Relaxed surfaces of LaCo8Si5 (I4/mcm)

Miller indices refer to the conventional cell with roughly a = 7.8 Å, c = 11.5 Å. A slab's termination, or an adsorbate's site, needn't be the most stable one. Unless it was free, the lattice is the bulk crystal's, which may come from another functional.

A (111) slab (64 Co, 8 La and 40 Si atoms, net moment 75.3 μB), relaxed in r2SCAN with the first 44 atoms held:
112
Lattice="10.9853 0 0 -5.4927 12.8169 0 0 0 25.4194" pbc="T T F"
Co 2.746 9.234 10.88
Co 2.746 2.756 11.026
Si 6.284 0.176 11.232
Si 10.194 0.176 11.232
Co 1.437 4.899 11.292
Co 4.055 4.899 11.292
Co 1.454 0.675 11.469
Co 4.039 0.675 11.469
Si -2.746 9.449 11.715
La 0 7.847 11.831
La 5.493 7.847 11.831
Co -4.716 11.079 11.773
Co -0.776 11.079 11.773
Co -0.776 4.615 11.889
Co 6.269 4.615 11.889
Si 8.239 6.245 11.948
Co 6.947 2.202 12.193
Co 9.531 2.202 12.193
Si 0.792 2.702 12.43
Si 4.701 2.702 12.43
Co 1.437 10.796 12.37
Co 4.055 10.796 12.37
Co 8.239 0.121 12.637
Co 2.746 6.461 12.783
Si -2.746 12.155 12.998
Si 2.746 4.055 13.072
Si 8.239 4.055 13.072
Si 2.746 8.771 13.145
Co 2.746 1.648 13.361
Co -2.746 7.988 13.507
Si 0.792 5.408 13.714
Si 4.701 5.408 13.714
Co -4.055 10.13 13.773
Co -1.437 10.13 13.773
Co -1.454 5.907 13.95
Co 6.947 5.907 13.95
Si 8.239 1.864 14.196
La 0 0.262 14.313
La 5.493 0.262 14.313
Co -0.776 3.494 14.254
Co 6.269 3.494 14.254
Co 0.776 9.847 14.371
Co 4.716 9.847 14.371
Si 2.746 11.477 14.429
Co -2.746 8.542 7.86
Si 8.239 6.162 8.046
Si 8.239 1.488 8.113
Si 2.746 6.659 8.093
Si -2.746 10.917 8.22
Co 8.239 3.843 8.448
Si -0.877 7.596 8.849
Si 6.369 7.596 8.849
Co 2.746 10.404 8.772
Co 1.374 8.338 8.928
Co 4.118 8.338 8.928
Co 1.434 12.531 8.939
Co 4.059 12.531 8.939
La 0.021 2.7 9.298
La 5.472 2.7 9.298
Co 0.808 5.959 9.263
Co 4.684 5.959 9.263
Si 2.746 4.487 9.361
Co -4.605 12.209 9.351
Co -0.888 12.209 9.351
Si 2.746 0.99 9.524
Co -4.05 9.706 9.678
Co -1.443 9.706 9.678
Si 0.695 10.415 9.848
Si 4.798 10.415 9.848
Co -1.43 5.513 9.901
Co 6.923 5.513 9.901
Co -2.746 7.682 10.268
Co 8.239 1.271 10.351
Si 2.746 6.908 10.532
Si -2.746 11.594 10.587
Si 2.746 11.66 10.636
Si 8.239 3.551 10.673
Co 1.456 7.435 14.653
Co 4.036 7.435 14.653
Co 1.437 3.206 14.805
Co 4.055 3.206 14.805
Si -0.788 7.902 14.893
Si 6.281 7.902 14.893
Co 2.746 5.345 15.132
Co -2.746 11.765 15.225
Si -2.746 9.343 15.445
Si 8.239 4.641 15.587
Si 2.746 1.22 15.804
Si 2.746 9.391 15.816
Co -2.746 6.951 15.863
Co 8.239 0.523 16.249
Co 6.996 2.567 16.183
Co 9.482 2.567 16.183
Si -0.696 10.563 16.255
Si 6.189 10.563 16.255
Co 1.446 11.275 16.368
Co 4.046 11.275 16.368
Si 2.746 7.132 16.634
Co 0.725 8.66 16.642
Co 4.767 8.66 16.642
Co 0.757 2.241 16.754
Co 4.736 2.241 16.754
Si 2.746 3.641 16.758
La 0.051 5.444 16.797
La 5.442 5.444 16.797
Co -4.155 12.572 17.065
Co -1.338 12.572 17.065
Co -1.53 8.48 17.222
Co 7.023 8.48 17.222
Si 6.275 0.556 17.275
Si 10.203 0.556 17.275
Co -2.746 10.628 17.459

A (111) slab (64 Co, 8 La and 40 Si atoms, net moment 75.3 μB), relaxed in r2SCAN with the first 56 atoms held:
112
Lattice="10.9853 0 0 -5.4927 12.8169 0 0 0 25.4194" pbc="T T F"
Co -2.746 8.542 6.61
Si 8.239 6.162 6.796
Si 2.746 6.659 6.843
Si 8.239 1.488 6.863
Si -2.746 10.917 6.97
Co 8.239 3.843 7.198
Co 2.746 10.404 7.522
Si -0.877 7.596 7.599
Si 6.369 7.596 7.599
Co 1.374 8.338 7.678
Co 4.118 8.338 7.678
Co 1.434 12.531 7.689
Co 4.059 12.531 7.689
La 0.021 2.7 8.048
La 5.472 2.7 8.048
Co 0.808 5.959 8.013
Co 4.684 5.959 8.013
Si 2.746 4.487 8.111
Co -4.605 12.209 8.101
Co -0.888 12.209 8.101
Si 2.746 0.99 8.274
Co -4.05 9.706 8.428
Co -1.443 9.706 8.428
Si 0.695 10.415 8.598
Si 4.798 10.415 8.598
Co -1.43 5.513 8.651
Co 6.923 5.513 8.651
Co -2.746 7.682 9.018
Co 8.239 1.271 9.101
Si 2.746 6.908 9.282
Si -2.746 11.594 9.337
Si 8.239 3.551 9.423
Si 2.746 11.66 9.386
Co 2.746 9.234 9.63
Co 2.746 2.756 9.776
Si 6.284 0.176 9.982
Si 10.194 0.176 9.982
Co 1.437 4.899 10.042
Co 4.055 4.899 10.042
Co 1.454 0.675 10.219
Co 4.039 0.675 10.219
Si -2.746 9.449 10.465
Co -4.716 11.079 10.523
Co -0.776 11.079 10.523
Co -0.776 4.615 10.639
Co 6.269 4.615 10.639
La 0 7.847 10.581
La 5.493 7.847 10.581
Si 8.239 6.245 10.698
Co 6.947 2.202 10.943
Co 9.531 2.202 10.943
Co 1.437 10.796 11.12
Co 4.055 10.796 11.12
Si 0.792 2.702 11.18
Si 4.701 2.702 11.18
Co 8.239 0.121 11.387
Co 2.746 6.481 11.522
Si -2.746 12.132 11.708
Si 2.746 4.067 11.797
Si 8.239 4.057 11.88
Si 2.746 8.817 11.983
Co 2.746 1.611 12.156
Co -2.746 7.995 12.233
Si 0.795 5.416 12.455
Si 4.697 5.416 12.455
Co -4.086 10.135 12.508
Co -1.406 10.135 12.508
Co -1.45 5.896 12.718
Co 6.943 5.896 12.718
Si 8.239 1.789 12.94
La 0.048 0.255 13.033
La 5.445 0.255 13.033
Co -0.765 3.502 13.014
Co 6.258 3.502 13.014
Co 0.81 9.852 13.137
Co 4.683 9.852 13.137
Si 2.746 11.583 13.202
Co 1.448 7.431 13.41
Co 4.044 7.431 13.41
Co 1.449 3.219 13.542
Co 4.044 3.219 13.542
Si -0.788 7.909 13.639
Si 6.281 7.909 13.639
Co 2.746 5.357 13.873
Co -2.746 11.774 13.948
Si -2.746 9.355 14.17
Si 8.239 4.655 14.37
Si 2.746 1.229 14.567
Co -2.746 6.967 14.611
Si 2.746 9.432 14.588
Co 7.002 2.58 14.922
Co 9.476 2.58 14.922
Co 8.239 0.544 15.023
Si -0.694 10.574 14.994
Si 6.187 10.574 14.994
Co 1.441 11.301 15.123
Co 4.052 11.301 15.123
Si 2.746 7.152 15.38
Co 0.727 8.674 15.397
Co 4.766 8.674 15.397
Co 0.755 2.261 15.488
Co 4.738 2.261 15.488
Si 2.746 3.657 15.501
La 0.06 5.458 15.55
La 5.433 5.458 15.55
Co -4.152 12.582 15.806
Co -1.341 12.582 15.806
Si 6.264 0.575 16.011
Si 10.214 0.575 16.011
Co -1.53 8.498 15.962
Co 7.023 8.498 15.962
Co -2.746 10.639 16.182

A (111) slab (64 Co, 8 La and 40 Si atoms, net moment 75.1 μB), relaxed in r2SCAN with the first 56 atoms held:
112
Lattice="10.9853 0 0 -5.4927 12.8169 0 0 0 25.4194" pbc="T T F"
Co -2.746 10.628 6.71
Si 6.275 0.556 6.894
Si 10.203 0.556 6.894
Co -1.53 8.48 6.947
Co 7.023 8.48 6.947
Co -4.155 12.572 7.104
Co -1.338 12.572 7.104
Co 0.757 2.241 7.415
Co 4.736 2.241 7.415
Si 2.746 3.641 7.411
La 0.051 5.444 7.373
La 5.442 5.444 7.373
Si 2.746 7.132 7.536
Co 0.725 8.66 7.528
Co 4.767 8.66 7.528
Co 1.446 11.275 7.801
Co 4.046 11.275 7.801
Co 8.239 0.523 7.92
Si -0.696 10.563 7.914
Si 6.189 10.563 7.914
Co 6.996 2.567 7.987
Co 9.482 2.567 7.987
Co -2.746 6.951 8.306
Si 2.746 1.22 8.365
Si 2.746 9.391 8.353
Si 8.239 4.641 8.583
Si -2.746 9.343 8.724
Co -2.746 11.765 8.944
Co 2.746 5.345 9.037
Si -0.788 7.902 9.276
Si 6.281 7.902 9.276
Co 1.437 3.206 9.364
Co 4.055 3.206 9.364
Co 1.456 7.435 9.516
Co 4.036 7.435 9.516
Si 2.746 11.477 9.741
Co 0.776 9.847 9.799
Co 4.716 9.847 9.799
La 0 0.262 9.857
La 5.493 0.262 9.857
Co -0.776 3.494 9.915
Co 6.269 3.494 9.915
Si 8.239 1.864 9.973
Co -1.454 5.907 10.219
Co 6.947 5.907 10.219
Co -4.055 10.13 10.396
Co -1.437 10.13 10.396
Si 0.792 5.408 10.456
Si 4.701 5.408 10.456
Co -2.746 7.988 10.662
Co 2.746 1.648 10.808
Si 2.746 8.771 11.024
Si 2.746 4.055 11.098
Si 8.239 4.055 11.098
Si -2.746 12.155 11.171
Co 2.746 6.461 11.387
Co 8.239 0.106 11.531
Si 0.797 2.699 11.762
Si 4.696 2.699 11.762
Co 1.426 10.785 11.805
Co 4.067 10.785 11.805
Co 6.934 2.18 11.959
Co 9.544 2.18 11.959
Si 8.239 6.211 12.193
Co -0.778 4.581 12.262
Co 6.27 4.581 12.262
La 0.016 7.871 12.34
La 5.476 7.871 12.34
Si -2.746 9.453 12.449
Co -4.712 11.073 12.421
Co -0.781 11.073 12.421
Co 1.448 0.685 12.712
Co 4.045 0.685 12.712
Co 1.423 4.908 12.839
Co 4.07 4.908 12.839
Si 6.25 0.179 13.002
Si 10.228 0.179 13.002
Co 2.746 2.786 13.186
Co 2.746 9.202 13.3
Si 8.239 3.533 13.481
Si 2.746 11.656 13.532
Si 2.746 6.895 13.636
Si -2.746 11.592 13.594
Co 8.239 1.264 13.817
Co -2.746 7.663 13.874
Co -1.428 5.496 14.245
Co 6.92 5.496 14.245
Si 0.692 10.414 14.335
Si 4.801 10.414 14.335
Co -4.051 9.686 14.496
Co -1.441 9.686 14.496
Si 2.746 1.001 14.647
Si 2.746 4.512 14.778
Co -4.589 12.202 14.846
Co -0.903 12.202 14.846
La 0.019 2.717 14.888
La 5.474 2.717 14.888
Co 0.812 5.957 14.892
Co 4.681 5.957 14.892
Co 1.436 12.523 15.243
Co 4.057 12.523 15.243
Si -0.879 7.571 15.307
Si 6.372 7.571 15.307
Co 1.371 8.332 15.25
Co 4.122 8.332 15.25
Co 2.746 10.398 15.398
Co 8.239 3.81 15.698
Si -2.746 10.871 15.96
Si 8.239 1.474 16.062
Si 8.239 6.123 16.104
Si 2.746 6.647 16.073
Co -2.746 8.502 16.3

A (111) slab with F added as an adsorbate (64 Co, 1 F, 8 La and 40 Si atoms, net moment 75.4 μB), relaxed in r2SCAN with the first 56 atoms held:
113
Lattice="10.9853 0 0 -5.4927 12.8169 0 0 0 25.4194" pbc="T T F"
Co -2.746 8.542 6.61
Si 8.239 6.162 6.796
Si 2.746 6.659 6.843
Si 8.239 1.488 6.863
Si -2.746 10.917 6.97
Co 8.239 3.843 7.198
Co 2.746 10.404 7.522
Si -0.877 7.596 7.599
Si 6.369 7.596 7.599
Co 1.374 8.338 7.678
Co 4.118 8.338 7.678
Co 1.434 12.531 7.689
Co 4.059 12.531 7.689
La 0.021 2.7 8.048
La 5.472 2.7 8.048
Co 0.808 5.959 8.013
Co 4.684 5.959 8.013
Si 2.746 4.487 8.111
Co -4.605 12.209 8.101
Co -0.888 12.209 8.101
Si 2.746 0.99 8.274
Co -4.05 9.706 8.428
Co -1.443 9.706 8.428
Si 0.695 10.415 8.598
Si 4.798 10.415 8.598
Co -1.43 5.513 8.651
Co 6.923 5.513 8.651
Co -2.746 7.682 9.018
Co 8.239 1.271 9.101
Si 2.746 6.908 9.282
Si -2.746 11.594 9.337
Si 8.239 3.551 9.423
Si 2.746 11.66 9.386
Co 2.746 9.234 9.63
Co 2.746 2.756 9.776
Si 6.284 0.176 9.982
Si 10.194 0.176 9.982
Co 1.437 4.899 10.042
Co 4.055 4.899 10.042
Co 1.454 0.675 10.219
Co 4.039 0.675 10.219
Si -2.746 9.449 10.465
Co -4.716 11.079 10.523
Co -0.776 11.079 10.523
Co -0.776 4.615 10.639
Co 6.269 4.615 10.639
La 0 7.847 10.581
La 5.493 7.847 10.581
Si 8.239 6.245 10.698
Co 6.947 2.202 10.943
Co 9.531 2.202 10.943
Co 1.437 10.796 11.12
Co 4.055 10.796 11.12
Si 0.792 2.702 11.18
Si 4.701 2.702 11.18
Co 8.239 0.121 11.387
Co 2.762 6.484 11.526
Si -2.75 12.134 11.708
Si 2.751 4.067 11.796
Si 8.243 4.057 11.882
Si 2.75 8.816 11.987
Co 2.747 1.611 12.16
Co -2.75 7.996 12.226
Si 0.795 5.403 12.438
Si 4.696 5.431 12.479
Co -4.095 10.134 12.51
Co -1.419 10.135 12.51
Co -1.44 5.905 12.719
Co 6.951 5.889 12.705
Si 8.233 1.79 12.942
La 0.047 0.257 13.034
La 5.441 0.26 13.034
Co -0.768 3.5 13.017
Co 6.254 3.508 13.011
Co 0.797 9.853 13.127
Co 4.684 9.858 13.165
Si 2.74 11.587 13.205
Co 1.412 7.422 13.371
Co 4.036 7.444 13.445
Co 1.446 3.217 13.538
Co 4.043 3.22 13.549
Si -0.798 7.927 13.635
Si 6.274 7.911 13.617
Co 2.734 5.352 13.865
Co -2.753 11.771 13.945
Si -2.766 9.347 14.183
Si 8.215 4.667 14.367
Si 2.738 1.224 14.575
Co -2.75 6.977 14.592
Si 2.729 9.429 14.574
Co 6.982 2.59 14.926
Co 9.457 2.585 14.921
Co 8.229 0.548 15.023
Si -0.701 10.578 14.977
Si 6.184 10.571 15.004
Co 1.438 11.3 15.124
Co 4.047 11.303 15.123
Si 2.638 7.143 15.337
Co 0.716 8.685 15.384
Co 0.74 2.27 15.482
Co 4.723 2.262 15.495
Si 2.735 3.663 15.497
La 0.017 5.462 15.546
Co 4.691 8.687 15.505
La 5.432 5.539 15.611
Co -4.165 12.587 15.81
Co -1.345 12.579 15.801
Si 6.256 0.576 16.013
Si 10.205 0.58 16.009
Co -1.521 8.494 15.984
Co 7.047 8.502 16.014
Co -2.751 10.653 16.16
F 5.631 7.501 17.015

A (111) slab with F added as an adsorbate (64 Co, 1 F, 8 La and 40 Si atoms, net moment 74.8 μB), relaxed in r2SCAN with the first 56 atoms held:
113
Lattice="10.9853 0 0 -5.4927 12.8169 0 0 0 25.4194" pbc="T T F"
Co -2.746 8.542 6.61
Si 8.239 6.162 6.796
Si 2.746 6.659 6.843
Si 8.239 1.488 6.863
Si -2.746 10.917 6.97
Co 8.239 3.843 7.198
Co 2.746 10.404 7.522
Si -0.877 7.596 7.599
Si 6.369 7.596 7.599
Co 1.374 8.338 7.678
Co 4.118 8.338 7.678
Co 1.434 12.531 7.689
Co 4.059 12.531 7.689
La 0.021 2.7 8.048
La 5.472 2.7 8.048
Co 0.808 5.959 8.013
Co 4.684 5.959 8.013
Si 2.746 4.487 8.111
Co -4.605 12.209 8.101
Co -0.888 12.209 8.101
Si 2.746 0.99 8.274
Co -4.05 9.706 8.428
Co -1.443 9.706 8.428
Si 0.695 10.415 8.598
Si 4.798 10.415 8.598
Co -1.43 5.513 8.651
Co 6.923 5.513 8.651
Co -2.746 7.682 9.018
Co 8.239 1.271 9.101
Si 2.746 6.908 9.282
Si -2.746 11.594 9.337
Si 8.239 3.551 9.423
Si 2.746 11.66 9.386
Co 2.746 9.234 9.63
Co 2.746 2.756 9.776
Si 6.284 0.176 9.982
Si 10.194 0.176 9.982
Co 1.437 4.899 10.042
Co 4.055 4.899 10.042
Co 1.454 0.675 10.219
Co 4.039 0.675 10.219
Si -2.746 9.449 10.465
Co -4.716 11.079 10.523
Co -0.776 11.079 10.523
Co -0.776 4.615 10.639
Co 6.269 4.615 10.639
La 0 7.847 10.581
La 5.493 7.847 10.581
Si 8.239 6.245 10.698
Co 6.947 2.202 10.943
Co 9.531 2.202 10.943
Co 1.437 10.796 11.12
Co 4.055 10.796 11.12
Si 0.792 2.702 11.18
Si 4.701 2.702 11.18
Co 8.239 0.121 11.387
Co 2.744 6.486 11.516
Si -2.747 12.13 11.711
Si 2.748 4.066 11.795
Si 8.242 4.059 11.881
Si 2.738 8.823 11.986
Co 2.745 1.614 12.154
Co -2.749 7.997 12.229
Si 0.788 5.396 12.461
Si 4.696 5.426 12.457
Co -4.083 10.13 12.523
Co -1.42 10.133 12.524
Co -1.443 5.906 12.719
Co 6.941 5.893 12.701
Si 8.241 1.793 12.939
La 5.444 0.25 13.033
La 0.045 0.251 13.031
Co -0.765 3.504 13.01
Co 6.257 3.505 13.011
Co 0.809 9.858 13.131
Co 4.669 9.853 13.138
Si 2.744 11.583 13.206
Co 1.423 7.409 13.391
Co 4.027 7.435 13.398
Co 1.446 3.213 13.541
Co 4.045 3.215 13.54
Si 6.278 7.914 13.636
Si -0.795 7.925 13.655
Co 2.746 5.347 13.855
Co -2.746 11.775 13.961
Si -2.732 9.34 14.214
Si 8.246 4.661 14.362
Si 2.742 1.228 14.563
Co -2.767 6.96 14.578
Si 2.752 9.474 14.639
Co 7.001 2.594 14.92
Co 9.486 2.6 14.924
Co 8.242 0.564 15.016
Si -0.688 10.533 15.024
Si 6.182 10.549 14.989
Co 1.432 11.322 15.128
Co 4.064 11.325 15.13
Si 2.741 7.153 15.34
Co 0.765 8.691 15.318
Co 4.749 8.661 15.346
Co 0.761 2.262 15.492
Co 4.732 2.259 15.489
Si 2.741 3.668 15.493
La 5.432 5.457 15.548
La 0.01 5.54 15.679
Co -4.17 12.559 15.796
Co -1.322 12.565 15.798
Co 7.003 8.484 15.91
Si 6.272 0.592 16.009
Si 10.212 0.595 16.011
Co -1.527 8.432 16.084
Co -2.743 10.634 16.197
F -0.627 7.141 17.249

A (111) slab with F added as an adsorbate (64 Co, 1 F, 8 La and 40 Si atoms, net moment 74.9 μB), relaxed in r2SCAN with the first 56 atoms held:
113
Lattice="10.9853 0 0 -5.4927 12.8169 0 0 0 25.4194" pbc="T T F"
Co -2.746 10.628 6.71
Si 6.275 0.556 6.894
Si 10.203 0.556 6.894
Co -1.53 8.48 6.947
Co 7.023 8.48 6.947
Co -4.155 12.572 7.104
Co -1.338 12.572 7.104
Co 0.757 2.241 7.415
Co 4.736 2.241 7.415
Si 2.746 3.641 7.411
La 0.051 5.444 7.373
La 5.442 5.444 7.373
Si 2.746 7.132 7.536
Co 0.725 8.66 7.528
Co 4.767 8.66 7.528
Co 1.446 11.275 7.801
Co 4.046 11.275 7.801
Co 8.239 0.523 7.92
Si -0.696 10.563 7.914
Si 6.189 10.563 7.914
Co 6.996 2.567 7.987
Co 9.482 2.567 7.987
Co -2.746 6.951 8.306
Si 2.746 1.22 8.365
Si 2.746 9.391 8.353
Si 8.239 4.641 8.583
Si -2.746 9.343 8.724
Co -2.746 11.765 8.944
Co 2.746 5.345 9.037
Si -0.788 7.902 9.276
Si 6.281 7.902 9.276
Co 1.437 3.206 9.364
Co 4.055 3.206 9.364
Co 1.456 7.435 9.516
Co 4.036 7.435 9.516
Si 2.746 11.477 9.741
Co 0.776 9.847 9.799
Co 4.716 9.847 9.799
La 0 0.262 9.857
La 5.493 0.262 9.857
Co -0.776 3.494 9.915
Co 6.269 3.494 9.915
Si 8.239 1.864 9.973
Co -1.454 5.907 10.219
Co 6.947 5.907 10.219
Co -4.055 10.13 10.396
Co -1.437 10.13 10.396
Si 0.792 5.408 10.456
Si 4.701 5.408 10.456
Co -2.746 7.988 10.662
Co 2.746 1.648 10.808
Si 2.746 8.771 11.024
Si 2.746 4.055 11.098
Si 8.239 4.055 11.098
Si -2.746 12.155 11.171
Co 2.746 6.461 11.387
Co 8.239 0.105 11.532
Si 0.796 2.7 11.763
Si 4.697 2.7 11.763
Co 1.427 10.783 11.807
Co 4.065 10.783 11.807
Co 6.934 2.179 11.96
Co 9.544 2.179 11.96
Si 8.239 6.208 12.199
Co -0.778 4.581 12.265
Co 6.271 4.581 12.265
La 0.014 7.868 12.338
La 5.478 7.868 12.338
Co -4.713 11.07 12.422
Co -0.779 11.07 12.422
Si -2.746 9.447 12.453
Co 1.447 0.684 12.712
Co 4.046 0.684 12.712
Co 1.42 4.911 12.845
Co 4.072 4.911 12.845
Si 6.252 0.175 13.003
Si 10.226 0.175 13.003
Co 2.746 2.79 13.188
Co 2.746 9.195 13.298
Si 8.239 3.535 13.485
Si 2.746 11.646 13.534
Si 2.746 6.887 13.625
Si -2.746 11.59 13.592
Co 8.239 1.26 13.814
Co -2.746 7.658 13.884
Co -1.424 5.495 14.253
Co 6.917 5.495 14.253
Si 0.695 10.399 14.35
Si 4.798 10.399 14.35
Co -4.05 9.683 14.495
Co -1.443 9.683 14.495
Si 2.746 1.002 14.643
Si 2.746 4.519 14.796
Co -4.589 12.198 14.845
Co -0.904 12.198 14.845
La 0.025 2.722 14.89
La 5.468 2.722 14.89
Co 0.841 5.968 14.88
Co 4.651 5.968 14.88
Co 1.406 8.295 15.242
Co 4.086 8.295 15.242
Co 1.437 12.52 15.242
Co 4.056 12.52 15.242
Si -0.862 7.573 15.319
Si 6.354 7.573 15.319
Co 2.746 10.395 15.401
Co 8.239 3.82 15.703
Si -2.746 10.868 15.959
Si 8.239 1.478 16.054
Si 8.239 6.137 16.102
Si 2.746 6.616 16.189
Co -2.746 8.502 16.301
F 2.746 6.271 17.759
